Relaxed crystal structures

KHg2(SO3)Cl3 (Cmc21), relaxed in r2SCAN+rVV10:
{"group": "Cmc2_1", "cell": {"a": 5.813, "b": 21.418, "c": 6.776}, "sites": [["K", "4a", 0, 0.2359, 0], ["Hg", "4a", 0, 0.06, 0.4667], ["Hg", "4a", 0, 0.4002, 0.3641], ["S", "4a", 0, 0.1682, 0.5502], ["Cl", "4a", 0, 0.0522, 0.9424], ["Cl", "4a", 0, 0.3449, 0.6577], ["Cl", "4a", 0, 0.4645, 0.0847], ["O", "4a", 0, 0.2074, 0.3743], ["O", "8b", 0.2092, 0.1775, 0.671]]}

KLu2AuO4 (P-3m1), relaxed in r2SCAN+rVV10:
{"group": "P-3m1", "cell": {"a": 3.389, "c": 12.224}, "sites": [["Au", "1a", 0, 0, 0], ["K", "1b", 0, 0, 0.5], ["O", "2c", 0, 0, 0.1659], ["Lu", "2d", "1/3", "2/3", 0.2491], ["O", "2d", "2/3", "1/3", 0.3422]]}

LuAuO2 (P63/mmc), relaxed in r2SCAN+rVV10:
{"group": "P6_3/mmc", "cell": {"a": 3.427, "c": 12.132}, "sites": [["Au", "2c", "1/3", "2/3", 0.25], ["Lu", "2a", 0, 0, 0], ["O", "4f", "1/3", "2/3", 0.0831]]}

K2Lu5Au3O10 (R-3m), relaxed in r2SCAN+rVV10:
{"group": "R-3m", "cell": {"a": 3.396, "c": 91.566}, "sites": [["Au", "3a", 0, 0, 0], ["Au", "6c", 0, 0, 0.1333], ["K", "6c", 0, 0, 0.0667], ["Lu", "3b", 0, 0, 0.5], ["Lu", "6c", 0, 0, 0.3001], ["Lu", "6c", 0, 0, 0.4335], ["O", "6c", 0, 0, 0.0221], ["O", "6c", 0, 0, 0.379], ["O", "6c", 0, 0, 0.2456], ["O", "6c", 0, 0, 0.1112], ["O", "6c", 0, 0, 0.1555]]}

KLu2AuO4 (P-6m2), relaxed in r2SCAN+rVV10:
{"group": "P-6m2", "cell": {"a": 3.387, "c": 12.237}, "sites": [["Au", "1a", 0, 0, 0], ["K", "1b", 0, 0, 0.5], ["O", "2g", 0, 0, 0.1658], ["Lu", "2h", "1/3", "2/3", 0.249], ["O", "2i", "2/3", "1/3", 0.3421]]}

K2Lu5Au3O10 (R3m), relaxed in r2SCAN+rVV10:
{"group": "R3m", "cell": {"a": 3.394, "c": 91.611}, "sites": [["Au", "3a", 0, 0, 0], ["Au", "3a", 0, 0, 0.1333], ["Au", "3a", 0, 0, 0.8666], ["K", "3a", 0, 0, 0.0666], ["K", "3a", 0, 0, 0.9333], ["Lu", "3a", 0, 0, 0.6999], ["Lu", "3a", 0, 0, 0.4334], ["Lu", "3a", 0, 0, 0.4999], ["Lu", "3a", 0, 0, 0.5665], ["Lu", "3a", 0, 0, 0.6335], ["O", "3a", 0, 0, 0.0221], ["O", "3a", 0, 0, 0.3789], ["O", "3a", 0, 0, 0.7544], ["O", "3a", 0, 0, 0.1112], ["O", "3a", 0, 0, 0.1554], ["O", "3a", 0, 0, 0.8445], ["O", "3a", 0, 0, 0.8887], ["O", "3a", 0, 0, 0.2455], ["O", "3a", 0, 0, 0.2877], ["O", "3a", 0, 0, 0.9779]]}

KBiHf2O6 (R3), relaxed in r2SCAN+rVV10:
{"group": "R3", "cell": {"a": 5.779, "c": 14.397}, "sites": [["Bi", "3a", 0, 0, 0.295], ["K", "3a", 0, 0, 0.7611], ["Hf", "3a", 0, 0, 0.0037], ["Hf", "3a", 0, 0, 0.5136], ["O", "9b", 0.1395, 0.3561, 0.0752], ["O", "9b", 0.6647, 0.9042, 0.5852]]}

KBiPtHfO6 (R3), relaxed in r2SCAN+rVV10:
{"group": "R3", "cell": {"a": 5.69, "c": 14.047}, "sites": [["Bi", "3a", 0, 0, 0.292], ["K", "3a", 0, 0, 0.7613], ["Pt", "3a", 0, 0, 0.0026], ["Hf", "3a", 0, 0, 0.5146], ["O", "9b", 0.1405, 0.3534, 0.0742], ["O", "9b", 0.6625, 0.881, 0.5897]]}

KLuPtHfO6 (R3), relaxed in r2SCAN+rVV10:
{"group": "R3", "cell": {"a": 5.55, "c": 14.098}, "sites": [["Lu", "3a", 0, 0, 0.285], ["K", "3a", 0, 0, 0.7542], ["Pt", "3a", 0, 0, -0.0044], ["Hf", "3a", 0, 0, 0.5022], ["O", "9b", 0.1206, 0.3469, 0.0711], ["O", "9b", 0.6648, 0.9398, 0.5813]]}

KLu2AuO4 (P-3m1), relaxed in r2SCAN:
{"group": "P-3m1", "cell": {"a": 3.405, "c": 12.268}, "sites": [["Au", "1a", 0, 0, 0], ["K", "1b", 0, 0, 0.5], ["O", "2c", 0, 0, 0.1658], ["Lu", "2d", "1/3", "2/3", 0.2486], ["O", "2d", "2/3", "1/3", 0.3413]]}

K3Ta3O6(BO3)2 (P-62m), relaxed in r2SCAN+rVV10:
{"group": "P-62m", "cell": {"a": 8.784, "c": 3.894}, "sites": [["K", "3g", 0.5956, 0, 0.5], ["Ta", "3f", 0.2464, 0, 0], ["B", "2c", "1/3", "2/3", 0], ["O", "3g", 0.2633, 0, 0.5], ["O", "3f", 0.8189, 0, 0], ["O", "6j", 0.5035, 0.1871, 0]]}
